Relaxed surfaces of AuO (C2/m)

Miller indices refer to the conventional cell with roughly a = 6.8 Å, b = 3.1 Å, c = 6.2 Å, beta = 99.5°. A slab's termination, or an adsorbate's site, needn't be the most stable one. Unless it was free, the lattice is the bulk crystal's, which may come from another functional.

A (100) slab (10 Au and 10 O atoms), relaxed in r2SCAN:
20
Lattice="3.0661 0 0 0 6.1461 0 0 0 29.0062" pbc="T T F"
O 0 4.279 7.123
Au 1.533 3.118 7.731
Au 0 0.03 7.794
O 0 1.963 8.362
O 1.533 4.414 10.498
Au 1.533 0.186 11.12
Au 0 3.257 11.127
O 1.533 2.1 11.753
O 0 4.663 13.877
Au 0 0.432 14.503
Au 1.533 3.505 14.503
O 0 2.348 15.129
O 1.533 4.911 17.253
Au 1.533 0.679 17.886
Au 0 3.753 17.879
O 1.533 2.597 18.508
O 0 5.048 20.644
Au 0 0.834 21.212
Au 1.533 3.893 21.275
O 0 2.732 21.883
